Relaxed surfaces of Fe8Co2Cu (C2/m)

Miller indices refer to the conventional cell with roughly a = 14.6 Å, b = 2.9 Å, c = 6.4 Å, beta = 105.5°. A slab's termination, or an adsorbate's site, needn't be the most stable one. Unless it was free, the lattice is the bulk crystal's, which may come from another functional.

A (112) slab (12 Co, 6 Cu and 48 Fe atoms, net moment 156.6 μB), relaxed in r2SCAN:
66
Lattice="7.3974 0 0 0.5495 8.5542 0 0 0 24.28" pbc="T T F"
Fe 7.104 6.313 7.032
Fe 0.016 0.053 7.111
Fe 5.489 1.597 7.103
Fe 0.85 2.381 7.095
Fe 3.49 3.133 7.139
Cu 6.283 3.967 7.127
Fe 1.664 4.789 7.108
Fe 4.298 5.512 7.066
Fe 5.17 7.865 7.101
Co 2.705 0.836 7.19
Co 2.478 7.092 7.186
Co 1.343 0.474 9.124
Fe 4.068 1.237 9.109
Fe 6.843 2.017 9.102
Co 2.148 2.796 9.112
Fe 4.89 3.549 9.104
Fe 0.297 4.354 9.103
Fe 2.977 5.107 9.134
Cu 5.736 5.874 9.095
Fe 1.065 6.713 9.089
Fe 3.788 7.454 9.108
Fe 6.533 8.24 9.094
Fe 7.362 0.118 11.118
Fe 2.658 0.873 11.126
Fe 5.443 1.663 11.12
Co 0.792 2.433 11.132
Fe 3.504 3.205 11.129
Fe 6.28 3.98 11.123
Co 1.59 4.755 11.135
Fe 4.348 5.526 11.146
Fe 7.111 6.313 11.139
Cu 5.161 7.88 11.141
Fe 2.409 7.066 11.155
Cu 4.06 1.27 13.139
Fe 6.811 2.084 13.125
Fe 2.109 2.837 13.141
Fe 4.872 3.624 13.134
Co 7.63 4.395 13.145
Co 1.031 6.717 13.148
Fe 1.309 0.478 13.162
Fe 2.94 5.17 13.157
Fe 5.717 5.945 13.151
Fe 3.777 7.487 13.16
Fe 6.562 8.277 13.154
Fe 6.243 4.043 15.146
Co 7.328 0.122 15.156
Fe 2.687 0.91 15.186
Fe 5.432 1.696 15.172
Fe 0.758 2.437 15.191
Cu 3.484 3.276 15.185
Fe 1.526 4.796 15.177
Fe 4.331 5.601 15.176
Co 7.072 6.355 15.168
Fe 2.377 7.133 15.178
Fe 5.152 7.913 15.171
Co 6.743 2.058 17.094
Fe 5.73 6.017 17.141
Co 6.515 8.314 17.09
Fe 1.257 0.543 17.169
Fe 4.05 1.285 17.179
Fe 2.117 2.837 17.248
Fe 4.922 3.638 17.214
Fe 7.556 4.361 17.172
Cu 2.938 5.183 17.153
Fe 0.973 6.769 17.185
Fe 3.732 7.553 17.177

A (51-1) slab (12 Co, 6 Cu and 48 Fe atoms, net moment 156.1 μB), relaxed in r2SCAN:
66
Lattice="6.9782 0 0 2.2527 9.0527 0 0 0 24.3058" pbc="T T F"
Fe 5.765 6.598 7.013
Fe 5.838 1.568 7.112
Fe 3.471 2.378 7.136
Fe 1.184 3.264 7.091
Cu 5.781 4.083 7.132
Fe 3.402 4.872 7.064
Fe 8.102 5.77 7.108
Fe 3.382 7.376 7.114
Fe 1.224 0.795 7.157
Co 8.056 8.205 7.179
Co 5.773 8.998 7.217
Co 4.656 0.803 9.127
Co 2.33 1.614 9.138
Fe 7.003 2.444 9.127
Fe 4.635 3.216 9.131
Fe 2.313 4.068 9.121
Fe 6.981 4.911 9.103
Cu 4.637 5.698 9.091
Fe 2.289 6.544 9.118
Fe 6.92 7.375 9.105
Fe 4.587 8.205 9.097
Fe 9.214 9.019 9.118
Fe 1.159 0.834 11.129
Fe 5.782 1.626 11.136
Co 3.471 2.461 11.139
Fe 5.822 4.101 11.145
Fe 5.778 6.568 11.142
Fe 8.063 8.206 11.142
Fe 5.743 9.047 11.136
Co 1.151 3.268 11.152
Fe 3.465 4.894 11.166
Fe 8.103 5.727 11.154
Cu 3.431 7.395 11.15
Fe 6.949 2.495 13.14
Fe 4.637 0.821 13.164
Fe 2.312 1.662 13.152
Fe 4.593 3.289 13.16
Co 2.285 4.121 13.153
Co 6.943 4.928 13.166
Fe 4.633 5.763 13.17
Fe 2.277 6.555 13.177
Fe 6.924 7.395 13.17
Fe 4.605 8.236 13.164
Cu 2.258 9.048 13.156
Fe 3.495 0.014 15.201
Fe 1.148 0.846 15.188
Cu 5.778 1.691 15.214
Fe 3.434 2.478 15.203
Fe 1.124 3.321 15.185
Fe 5.779 4.174 15.175
Fe 3.412 4.945 15.179
Co 8.085 5.776 15.168
Co 5.758 6.586 15.179
Fe 3.453 7.423 15.187
Fe 8.08 8.238 15.209
Fe 2.212 6.595 17.149
Co 6.894 7.444 17.089
Co 4.611 8.237 17.127
Fe 0.055 0.014 17.192
Fe 2.312 1.62 17.197
Fe 7.013 2.518 17.242
Cu 4.633 3.307 17.174
Fe 2.252 4.126 17.215
Fe 6.943 5.011 17.17
Fe 4.576 5.822 17.194
Fe 4.65 0.792 17.293

A (40-3) slab (12 Co, 6 Cu and 48 Fe atoms, net moment 155.5 μB), relaxed in r2SCAN:
66
Lattice="2.8741 0 0 1.437 22.085 0 0 0 24.2777" pbc="T T F"
Cu 2.874 0.023 7.119
Fe 1.437 2.129 7.1
Fe 1.437 5.995 7.104
Fe 2.874 8.03 7.102
Fe 2.874 12.077 7.099
Fe 1.437 14.093 7.103
Fe 2.874 16.135 7.103
Fe 2.874 20 7.06
Co 2.874 4.039 7.208
Fe 1.437 10.051 7.174
Co 1.437 18.084 7.249
Fe 1.437 0.011 9.091
Fe 2.874 2.035 9.147
Fe 1.437 4.052 9.128
Fe 2.874 6.064 9.112
Fe 1.437 8.065 9.1
Co 2.874 10.056 9.124
Fe 1.437 12.035 9.083
Cu 2.874 14.063 9.138
Fe 1.437 16.094 9.13
Co 2.874 18.07 9.144
Fe 1.437 20.07 9.089
Fe 2.874 0.037 11.113
Co 1.437 2.035 11.142
Cu 1.437 6.043 11.146
Fe 2.874 8.084 11.131
Co 1.437 10.05 11.115
Fe 2.874 12.046 11.116
Fe 1.437 18.097 11.131
Fe 2.874 20.105 11.106
Fe 2.874 4.002 11.153
Fe 1.437 14.06 11.157
Fe 2.874 16.071 11.174
Fe 1.437 0.047 13.125
Co 2.874 2.015 13.136
Fe 1.437 8.037 13.147
Fe 2.874 10.063 13.104
Fe 1.437 12.074 13.12
Fe 2.874 18.05 13.147
Cu 1.437 20.091 13.131
Fe 1.437 4.013 13.165
Fe 2.874 6.029 13.172
Fe 2.874 14.088 13.162
Co 1.437 16.084 13.163
Fe 1.437 2.014 15.131
Co 2.874 8.064 15.133
Fe 1.437 10.04 15.148
Cu 2.874 12.071 15.14
Fe 1.437 22.082 15.15
Fe 2.874 4.038 15.187
Fe 1.437 6.064 15.189
Fe 1.437 14.099 15.195
Co 2.874 16.078 15.154
Fe 1.437 18.069 15.178
Fe 2.874 20.07 15.166
Co 1.437 8.05 17.029
Co 1.437 0.01 17.069
Fe 1.437 16.083 17.104
Fe 2.874 1.92 17.178
Cu 1.437 4.026 17.159
Fe 2.874 6.134 17.217
Fe 2.874 9.999 17.175
Fe 1.437 12.041 17.175
Fe 2.874 14.057 17.179
Fe 2.874 18.104 17.176
Fe 1.437 20.139 17.174

A (601) slab (12 Co, 6 Cu and 48 Fe atoms, net moment 155.6 μB), relaxed in r2SCAN:
66
Lattice="2.8741 0 0 1.437 22.1479 0 0 0 24.2442" pbc="T T F"
Fe 1.437 0.04 7.134
Fe 2.874 2.061 7.088
Fe 2.874 9.972 7.113
Fe 1.437 12.008 7.139
Fe 2.874 14.028 7.12
Fe 1.437 16.031 7.054
Cu 2.874 18.112 7.106
Fe 1.437 20.193 7.09
Fe 1.437 4.1 7.167
Co 2.874 6.043 7.217
Co 1.437 8.002 7.227
Fe 2.874 16.037 9.047
Cu 1.437 1.998 9.148
Fe 1.437 6.027 9.149
Fe 2.874 8.054 9.111
Fe 1.437 10.086 9.121
Co 2.874 12.059 9.094
Co 1.437 14.047 9.089
Fe 1.437 18.085 9.077
Fe 2.874 20.12 9.096
Fe 1.437 22.131 9.094
Fe 2.874 4.017 9.154
Fe 2.874 10.056 11.131
Fe 1.437 12.064 11.103
Fe 2.874 14.081 11.06
Fe 1.437 16.115 11.071
Co 2.874 18.105 11.06
Co 1.437 20.094 11.095
Fe 2.874 22.087 11.115
Fe 2.874 1.967 11.185
Fe 1.437 3.985 11.183
Fe 2.874 5.995 11.174
Cu 1.437 8.024 11.154
Co 1.437 1.98 13.15
Fe 1.437 10.01 13.141
Fe 2.874 12.018 13.113
Cu 1.437 14.05 13.091
Fe 2.874 16.079 13.07
Fe 1.437 18.089 13.061
Fe 2.874 20.107 13.059
Fe 1.437 22.135 13.13
Co 2.874 3.969 13.184
Fe 1.437 5.959 13.173
Fe 2.874 7.994 13.184
Fe 2.874 1.954 15.149
Fe 1.437 11.989 15.124
Fe 2.874 14.02 15.133
Fe 1.437 16.047 15.096
Fe 2.874 18.058 15.09
Cu 1.437 20.076 15.096
Fe 1.437 3.99 15.167
Fe 2.874 6.037 15.198
Co 1.437 8.028 15.155
Co 2.874 10.015 15.15
Fe 2.874 22.091 15.15
Co 1.437 14.072 17.017
Co 2.874 16.031 17.027
Cu 2.874 3.962 17.138
Fe 2.874 8.047 17.125
Fe 1.437 10.066 17.105
Fe 2.874 12.102 17.132
Fe 1.437 17.974 17.077
Fe 1.437 22.034 17.11
Fe 1.437 1.881 17.155
Fe 1.437 6.043 17.19
Fe 2.874 20.013 17.156

A (10-1) slab (8 Co, 4 Cu and 32 Fe atoms, net moment 104.3 μB), relaxed in r2SCAN:
44
Lattice="2.8741 0 0 0 14.2042 0 0 0 26.3059" pbc="T T F"
Fe 0 3.371 7.178
Fe 1.437 1.381 7.353
Fe 0 13.569 7.618
Co 1.437 11.659 7.997
Fe 0 9.763 8.142
Cu 1.437 7.691 8.457
Fe 0 5.626 8.673
Co 1.437 3.695 9.037
Fe 0 1.698 9.332
Fe 1.437 13.927 9.606
Fe 0 11.945 9.895
Fe 1.437 9.951 10.189
Fe 0 7.945 10.416
Fe 1.437 5.933 10.676
Co 0 3.957 11.012
Fe 1.437 2.023 11.318
Cu 0 0.007 11.623
Fe 1.437 12.191 11.903
Co 0 10.241 12.165
Fe 1.437 8.257 12.414
Fe 0 6.258 12.673
Fe 1.437 4.273 12.968
Fe 0 2.274 13.338
Fe 1.437 0.288 13.633
Fe 0 12.494 13.892
Co 1.437 10.51 14.141
Fe 0 8.56 14.402
Cu 1.437 6.539 14.683
Fe 0 4.524 14.988
Co 1.437 2.589 15.294
Fe 0 0.614 15.63
Fe 1.437 12.805 15.89
Fe 0 10.8 16.117
Fe 1.437 8.805 16.411
Fe 0 6.824 16.699
Fe 1.437 4.848 16.974
Co 0 2.852 17.269
Fe 1.437 0.92 17.633
Cu 0 13.06 17.848
Fe 1.437 10.987 18.164
Co 0 9.091 18.308
Fe 1.437 7.182 18.688
Fe 0 5.165 18.953
Fe 1.437 3.176 19.128

A (20-1) slab (8 Co, 4 Cu and 32 Fe atoms, net moment 104.4 μB), relaxed in r2SCAN:
44
Lattice="2.8741 0 0 0 16.5458 0 0 0 24.8899" pbc="T T F"
Cu 0 16.457 7.096
Fe 1.437 1.981 7.642
Fe 0 10.262 7.687
Co 0 3.857 8.129
Co 1.437 12.121 8.127
Fe 0 14.094 8.449
Fe 1.437 5.789 8.498
Fe 0 7.795 8.951
Fe 1.437 16.052 8.993
Fe 0 1.458 9.574
Fe 1.437 9.727 9.57
Fe 1.437 3.438 10.006
Fe 0 11.717 10.01
Fe 0 5.398 10.472
Fe 1.437 13.667 10.461
Fe 1.437 7.343 10.939
Fe 0 15.605 10.97
Co 1.437 0.989 11.491
Co 0 9.27 11.494
Fe 0 2.902 11.964
Fe 1.437 11.172 11.974
Cu 1.437 4.873 12.449
Cu 0 13.15 12.441
Fe 0 6.851 12.916
Fe 1.437 15.121 12.926
Co 0 0.488 13.399
Co 1.437 8.753 13.395
Fe 1.437 2.418 13.92
Fe 0 10.68 13.951
Fe 0 4.356 14.429
Fe 1.437 12.625 14.418
Fe 1.437 6.306 14.88
Fe 0 14.585 14.884
Fe 1.437 0.019 15.316
Fe 0 8.296 15.32
Fe 0 1.971 15.896
Fe 1.437 10.228 15.939
Fe 1.437 3.929 16.441
Fe 0 12.234 16.392
Co 0 5.903 16.763
Co 1.437 14.166 16.761
Fe 1.437 7.761 17.203
Fe 0 16.042 17.248
Cu 1.437 1.566 17.794

A (001) slab (8 Co, 4 Cu and 32 Fe atoms, net moment 105.3 μB), relaxed in r2SCAN:
44
Lattice="2.8741 0 0 0 14.5129 0 0 0 26.3957" pbc="T T F"
Cu 0 0.085 7.136
Fe 0 2.779 7.738
Fe 1.437 10.135 7.735
Fe 1.437 12.801 8.149
Fe 0 5.576 8.246
Fe 0 8.354 8.69
Fe 1.437 1.139 8.763
Co 1.437 3.927 9.289
Co 0 11.195 9.294
Fe 1.437 6.682 9.836
Fe 0 13.929 9.86
Fe 0 2.264 10.444
Fe 1.437 9.502 10.396
Co 0 5.024 10.981
Co 1.437 12.28 10.974
Fe 1.437 0.569 11.52
Fe 0 7.829 11.504
Fe 1.437 3.41 12.083
Fe 0 10.647 12.066
Fe 1.437 6.153 12.599
Fe 0 13.407 12.615
Cu 0 1.704 13.201
Cu 1.437 8.95 13.194
Fe 0 4.501 13.797
Fe 1.437 11.759 13.781
Fe 1.437 0.006 14.329
Fe 0 7.244 14.313
Fe 1.437 2.825 14.892
Fe 0 10.084 14.876
Co 1.437 5.63 15.415
Co 0 12.887 15.421
Fe 0 1.151 16
Fe 1.437 8.389 15.952
Fe 1.437 11.237 16.536
Fe 0 3.972 16.56
Co 0 6.726 17.106
Co 1.437 13.971 17.102
Fe 0 9.515 17.633
Fe 1.437 2.299 17.706
Fe 1.437 5.077 18.15
Fe 0 12.366 18.247
Fe 0 0.519 18.661
Fe 1.437 7.874 18.658
Cu 1.437 10.569 19.26

A (100) slab (4 Co, 2 Cu and 16 Fe atoms, net moment 52.1 μB), relaxed in r2SCAN with the first 8 atoms held:
22
Lattice="2.8741 0 0 0 6.3589 0 0 0 27.4906" pbc="T T F"
Fe 1.437 5.739 11.515
Fe 0 3.799 12.119
Fe 1.437 1.888 12.774
Fe 0 6.348 13.428
Cu 1.437 4.421 14.063
Fe 0 2.494 14.698
Fe 1.437 0.595 15.351
Fe 0 5.042 16.007
Cu 0 0.172 7.096
Fe 1.437 4.517 7.744
Fe 0 2.555 8.324
Fe 1.437 0.63 8.992
Fe 0 5.034 9.629
Co 1.437 3.149 10.245
Co 0 1.262 10.872
Fe 1.437 3.095 16.599
Co 0 1.225 17.271
Co 1.437 5.689 17.865
Fe 0 3.788 18.49
Fe 1.437 1.864 19.162
Fe 0 6.266 19.752
Fe 1.437 4.34 20.328

A (401) slab (8 Co, 4 Cu and 32 Fe atoms, net moment 104.4 μB), relaxed in r2SCAN with the first 17 atoms held:
44
Lattice="2.8741 0 0 1.437 16.2389 0 0 0 24.803" pbc="T T F"
Co 2.874 2.453 10.302
Fe 1.437 4.431 10.534
Fe 2.874 6.441 10.824
Fe 1.437 8.449 11.055
Fe 2.874 10.444 11.283
Cu 1.437 12.457 11.54
Fe 2.874 14.469 11.797
Fe 2.874 0.226 12.025
Fe 1.437 2.233 12.256
Fe 2.874 4.244 12.547
Co 1.437 6.221 12.778
Co 2.874 8.193 13.04
Fe 1.437 10.17 13.272
Fe 2.874 12.18 13.562
Fe 1.437 14.188 13.794
Fe 2.874 16.183 14.022
Cu 2.874 1.957 14.278
Fe 1.437 9.025 7.181
Co 2.874 10.949 7.38
Co 1.437 12.917 7.65
Fe 2.874 14.899 7.802
Fe 2.874 0.679 8.094
Fe 1.437 2.684 8.344
Fe 2.874 4.661 8.566
Cu 1.437 6.733 8.768
Fe 2.874 8.727 9.076
Fe 1.437 10.729 9.303
Fe 2.874 12.742 9.521
Fe 1.437 14.754 9.804
Co 1.437 0.479 10.039
Fe 1.437 3.957 14.543
Fe 2.874 5.956 14.762
Fe 1.437 7.972 15.016
Fe 2.874 9.992 15.297
Co 1.437 11.97 15.499
Co 2.874 13.949 15.769
Fe 1.437 15.897 16.034
Fe 1.437 1.68 16.311
Fe 2.874 3.685 16.491
Fe 1.437 5.654 16.751
Cu 2.874 7.71 16.972
Fe 1.437 9.754 17.276
Fe 2.874 11.749 17.469
Fe 1.437 13.732 17.651

A (010) slab (16 Co, 8 Cu and 64 Fe atoms, net moment 210 μB), relaxed in r2SCAN:
88
Lattice="6.3589 0 0 2.4823 13.9856 0 0 0 24.1992" pbc="T T F"
Cu 0 0 7.088
Fe 2.534 1.32 7.148
Fe 5.12 2.524 7.112
Fe 3.714 4.933 7.092
Fe 6.487 6.291 7.055
Fe 2.355 7.694 7.055
Fe 5.127 9.052 7.092
Fe 3.721 11.461 7.112
Fe 6.307 12.666 7.148
Co 1.095 3.9 7.17
Co 7.746 10.085 7.17
Cu 4.421 6.993 8.331
Fe 4.434 0.62 8.475
Fe 0.625 1.959 8.502
Co 3.161 3.168 8.501
Fe 5.678 4.482 8.519
Fe 1.919 5.727 8.508
Fe 6.922 8.258 8.508
Fe 3.163 9.504 8.519
Co 5.68 10.817 8.501
Fe 8.216 12.027 8.502
Fe 4.408 13.365 8.475
Cu 0 0 9.959
Fe 2.53 1.282 9.952
Fe 5.04 2.546 9.952
Co 1.25 3.821 9.956
Fe 3.79 5.085 9.963
Fe 6.311 6.373 9.95
Fe 2.53 7.613 9.95
Fe 5.051 8.901 9.963
Co 7.591 10.164 9.956
Fe 3.801 11.44 9.952
Fe 6.311 12.704 9.952
Fe 4.43 0.631 11.367
Fe 0.626 1.958 11.37
Co 3.157 3.19 11.369
Fe 5.733 4.452 11.389
Fe 1.881 5.709 11.389
Cu 4.421 6.993 11.447
Fe 6.96 8.277 11.389
Fe 3.108 9.533 11.389
Co 5.684 10.796 11.369
Fe 8.215 12.028 11.37
Fe 4.411 13.354 11.367
Cu 0 0 12.753
Fe 2.539 1.284 12.81
Fe 5.046 2.54 12.811
Co 1.264 3.803 12.831
Fe 3.795 5.035 12.829
Fe 6.349 6.361 12.832
Fe 2.492 7.624 12.832
Fe 5.047 8.951 12.829
Co 7.578 10.183 12.831
Fe 3.795 11.445 12.811
Fe 6.302 12.702 12.81
Fe 4.469 0.62 14.249
Fe 0.631 1.908 14.236
Co 3.171 3.172 14.243
Fe 5.739 4.447 14.247
Fe 1.891 5.711 14.247
Cu 4.421 6.993 14.24
Fe 6.951 8.275 14.247
Fe 3.102 9.539 14.247
Co 5.67 10.814 14.243
Fe 8.211 12.078 14.236
Fe 4.373 13.366 14.249
Fe 2.501 1.266 15.691
Fe 5.101 2.511 15.68
Co 1.26 3.824 15.698
Fe 3.796 5.034 15.697
Fe 6.346 6.373 15.724
Fe 2.495 7.613 15.724
Fe 5.046 8.952 15.697
Co 7.582 10.161 15.698
Fe 3.74 11.474 15.68
Fe 6.34 12.72 15.691
Cu 0 0 15.868
Co 3.326 3.092 17.03
Co 5.516 10.893 17.03
Fe 4.293 0.701 17.144
Fe 0.706 2.059 17.108
Fe 5.66 4.469 17.088
Fe 1.886 5.673 17.051
Cu 4.421 6.993 17.112
Fe 6.955 8.312 17.051
Fe 3.182 9.517 17.088
Fe 8.135 11.926 17.108
Fe 4.548 13.284 17.144

A (201) slab (6 Co, 3 Cu and 24 Fe atoms, net moment 79.1 μB), relaxed in r2SCAN:
33
Lattice="2.8741 0 0 1.437 10.8509 0 0 0 26.7584" pbc="T T F"
Fe 1.436 4.001 7.175
Fe 2.873 5.872 7.829
Fe 1.436 1.461 8.3
Fe 1.436 7.778 8.483
Co 2.873 3.299 8.944
Cu 2.873 9.758 9.178
Co 1.436 5.184 9.681
Fe 2.873 0.741 10.082
Fe 2.873 7.076 10.324
Fe 1.436 2.612 10.835
Fe 1.436 8.972 11.091
Fe 2.874 4.51 11.5
Fe 2.874 10.824 11.943
Fe 1.437 6.412 12.24
Fe 2.874 1.838 12.676
Co 2.874 8.257 12.966
Cu 1.437 3.736 13.379
Co 1.437 10.066 13.792
Fe 2.874 5.635 14.082
Fe 1.437 1.06 14.518
Fe 1.438 7.5 14.815
Fe 2.875 2.963 15.258
Fe 2.875 9.351 15.667
Fe 1.438 4.86 15.923
Fe 2.875 0.396 16.435
Fe 2.875 6.731 16.676
Co 1.438 2.288 17.077
Cu 1.438 8.565 17.58
Co 2.875 4.173 17.814
Fe 2.875 10.545 18.275
Fe 1.438 6.011 18.458
Fe 2.875 1.6 18.929
Fe 1.438 3.472 19.583

A (101) slab (8 Co, 4 Cu and 32 Fe atoms, net moment 106 μB), relaxed in r2SCAN:
44
Lattice="2.8741 0 0 0 17.331 0 0 0 24.6085" pbc="T T F"
Fe 0 12.071 7.138
Fe 0 9.359 7.601
Co 1.437 16.483 7.87
Fe 0 6.561 8.075
Fe 1.437 13.818 8.149
Cu 0 3.719 8.452
Fe 1.437 10.973 8.711
Fe 0 0.916 8.853
Co 1.437 8.19 9.139
Fe 0 15.497 9.384
Fe 1.437 5.38 9.598
Fe 0 12.69 9.82
Fe 1.437 2.527 10.065
Co 0 9.822 10.355
Fe 1.437 17.154 10.58
Fe 0 7.034 10.794
Cu 1.437 14.318 11.049
Fe 0 4.189 11.251
Fe 1.437 11.471 11.452
Co 0 1.434 11.722
Fe 1.437 8.703 11.934
Fe 0 15.977 12.207
Fe 1.437 5.833 12.401
Fe 0 13.106 12.675
Co 1.437 3.044 12.887
Fe 0 10.338 13.157
Fe 1.437 0.289 13.358
Cu 0 7.492 13.559
Fe 1.437 14.776 13.814
Fe 0 4.656 14.029
Co 1.437 11.988 14.253
Fe 0 1.951 14.544
Fe 1.437 9.12 14.789
Fe 0 16.429 15.01
Fe 1.437 6.313 15.225
Co 0 13.62 15.469
Fe 1.437 3.563 15.755
Fe 0 10.837 15.897
Cu 1.437 0.76 16.157
Fe 0 7.992 16.459
Fe 1.437 15.249 16.534
Co 0 5.327 16.739
Fe 1.437 12.451 17.007
Fe 1.437 9.739 17.47

A (111) slab (10 Co, 5 Cu and 40 Fe atoms, net moment 130.7 μB), relaxed in r2SCAN with the first 19 atoms held:
55
Lattice="6.9782 0 0 -1.1744 7.3036 0 0 0 26.4526" pbc="T T F"
Fe 2.226 0.329 11.164
Fe 1.095 2.871 11.396
Fe -0.095 5.495 11.625
Co -0.083 0.79 11.86
Fe 5.739 3.348 12.085
Fe 4.561 5.969 12.319
Co 4.579 1.223 12.544
Fe 3.417 3.821 12.779
Fe 2.227 6.445 13.008
Fe 2.27 1.684 13.24
Cu 1.069 4.28 13.456
Fe -0.132 6.876 13.671
Fe -0.089 2.115 13.904
Fe 5.699 4.739 14.133
Co 5.712 0.034 14.368
Fe 4.555 2.592 14.593
Fe 3.377 5.213 14.827
Co 3.395 0.467 15.052
Fe 2.233 3.065 15.286
Fe 1.121 4.943 7.209
Fe 1.168 0.25 7.411
Co -0.004 2.776 7.665
Fe 5.803 5.386 7.77
Fe 5.806 0.666 7.993
Fe 4.668 3.165 8.21
Cu 3.405 5.76 8.392
Fe 3.4 1.091 8.655
Fe 2.269 3.54 8.837
Fe 1.096 6.262 9.124
Co 1.1 1.526 9.386
Fe -0.041 4.107 9.588
Fe 5.737 6.717 9.814
Co 5.752 1.978 10.035
Fe 4.596 4.572 10.228
Fe 3.402 7.199 10.473
Fe 3.446 2.442 10.724
Cu 2.259 5.025 10.94
Fe 1.037 5.699 15.506
Fe 1.08 0.95 15.765
Cu -0.113 3.521 15.999
Fe 5.674 6.118 16.19
Fe 5.715 1.356 16.442
Fe 4.523 3.99 16.643
Co 3.36 6.589 16.857
Fe 3.349 1.84 17.088
Fe 2.172 4.449 17.292
Co 1.016 7.025 17.543
Fe 1.071 2.301 17.881
Fe -0.115 4.95 18.095
Fe 6.896 0.134 18.244
Cu 5.631 2.758 18.459
Fe 4.448 5.349 18.638
Fe 4.464 0.558 18.855
Fe 3.204 3.274 19.058
Co 2.149 5.729 19.189

A (40-1) slab (6 Co, 3 Cu and 24 Fe atoms, net moment 79.2 μB), relaxed in r2SCAN:
33
Lattice="2.8741 0 0 1.437 12.849 0 0 0 25.3975" pbc="T T F"
Fe 1.437 6.903 7.21
Fe 1.437 4.166 7.438
Co 2.874 8.383 8.385
Fe 2.874 5.608 8.709
Fe 2.874 2.81 8.926
Cu 2.874 0.021 9.173
Fe 1.437 10.078 9.44
Fe 1.437 7.24 9.934
Co 1.437 4.352 10.239
Fe 1.437 1.553 10.488
Fe 2.874 11.613 10.74
Fe 2.874 8.838 11.123
Fe 2.874 5.899 11.463
Co 2.874 3.093 11.751
Fe 2.874 0.288 12.093
Fe 1.437 10.397 12.358
Cu 1.437 7.514 12.699
Fe 1.437 4.632 13.04
Fe 1.437 1.891 13.305
Co 2.874 11.935 13.647
Fe 2.874 9.13 13.935
Fe 2.874 6.191 14.274
Fe 2.874 3.415 14.657
Fe 2.874 0.627 14.909
Co 1.437 10.677 15.159
Fe 1.437 7.788 15.463
Fe 1.437 4.951 15.957
Cu 1.437 2.159 16.224
Fe 2.874 12.219 16.471
Fe 2.874 9.42 16.689
Co 2.874 6.645 17.012
Fe 1.437 10.862 17.96
Fe 1.437 8.125 18.187

A (11-1) slab (8 Co, 4 Cu and 32 Fe atoms, net moment 105.6 μB), relaxed in r2SCAN:
44
Lattice="6.9782 0 0 -2.3581 7.0115 0 0 0 24.3611" pbc="T T F"
Fe 1.412 2.007 7.201
Fe 2.391 5.511 7.394
Fe 5.834 2.465 7.627
Fe 0.102 6.369 7.841
Co 3.512 3.141 8.128
Cu 0.009 0.014 8.2
Co 1.142 3.867 8.538
Fe 4.579 0.624 8.634
Fe -1.176 4.526 8.951
Fe 2.311 1.371 9.263
Fe 3.456 5.15 9.436
Fe -0.036 2.046 9.657
Fe 1.125 5.864 9.945
Fe 4.602 2.678 10.146
Fe -1.215 6.521 10.379
Co 2.284 3.383 10.667
Cu 5.78 0.194 10.822
Co -0.034 4.024 11.109
Fe 3.457 0.859 11.383
Fe 4.63 4.696 11.587
Fe 1.132 1.55 11.821
Fe 2.278 5.357 12.078
Fe 5.769 2.227 12.283
Fe -0.064 6.034 12.54
Fe 3.417 2.889 12.774
Fe 4.59 6.725 12.978
Co 1.103 3.56 13.252
Cu 4.625 0.379 13.539
Co -1.215 4.201 13.694
Fe 2.284 1.064 13.982
Fe 3.445 4.906 14.215
Fe -0.056 1.72 14.416
Fe 1.105 5.538 14.704
Fe 4.591 2.434 14.925
Fe -1.242 6.213 15.098
Fe 2.245 3.058 15.41
Fe 3.468 6.961 15.727
Co -0.073 3.717 15.823
Cu 3.418 0.559 16.161
Co 4.535 4.443 16.233
Fe 0.967 1.215 16.52
Fe 2.213 5.119 16.734
Fe 5.657 2.073 16.967
Fe -0.343 5.577 17.16

A (310) slab (10 Co, 5 Cu and 40 Fe atoms, net moment 131.3 μB), relaxed in r2SCAN with the first 19 atoms held:
55
Lattice="6.3589 0 0 -1.9383 8.2149 0 0 0 26.153" pbc="T T F"
Fe 1.861 7.988 11.057
Co 1.218 5.652 11.305
Fe 0.595 3.279 11.53
Fe -0.011 0.887 11.744
Fe 3.801 6.72 11.963
Fe 3.102 4.351 12.191
Fe 2.494 1.968 12.41
Fe -0.051 7.792 12.624
Co -0.674 5.418 12.849
Fe 5.042 3.082 13.097
Cu 4.421 0.674 13.3
Fe 1.861 6.48 13.503
Co 1.218 4.143 13.751
Fe 0.595 1.77 13.976
Fe 4.409 7.594 14.19
Fe 3.801 5.211 14.41
Fe 3.102 2.842 14.637
Fe 2.494 0.46 14.857
Fe -0.051 6.283 15.07
Fe 5.821 1.645 7.228
Fe 3.09 7.484 7.38
Fe 2.538 5.105 7.595
Fe 1.887 2.608 7.795
Co 1.255 0.27 8.053
Fe -1.327 6.136 8.173
Cu 4.449 3.654 8.344
Fe 3.779 1.238 8.565
Co 1.184 7.134 8.851
Fe 0.583 4.778 9.05
Fe 0.002 2.411 9.326
Fe 5.73 0.027 9.526
Fe 3.106 5.865 9.744
Fe 2.502 3.486 9.925
Fe 1.899 1.08 10.188
Co -0.681 6.915 10.398
Fe 5.05 4.584 10.617
Cu 4.408 2.181 10.85
Co -0.668 3.916 15.29
Fe 5.036 1.572 15.549
Cu 2.497 7.373 15.776
Fe 1.841 4.98 15.95
Co 1.226 2.637 16.187
Fe 0.59 0.244 16.42
Fe 4.425 6.074 16.669
Fe 3.79 3.708 16.779
Fe 3.112 1.39 17.146
Fe 0.601 7.207 17.376
Fe -0.027 4.801 17.554
Co 5.707 2.421 17.705
Fe 5.031 0.087 18.055
Cu 2.524 5.797 18.182
Fe 1.845 3.367 18.374
Co 1.144 1.033 18.486
Fe -1.317 6.838 18.795
Fe 4.395 4.14 18.939
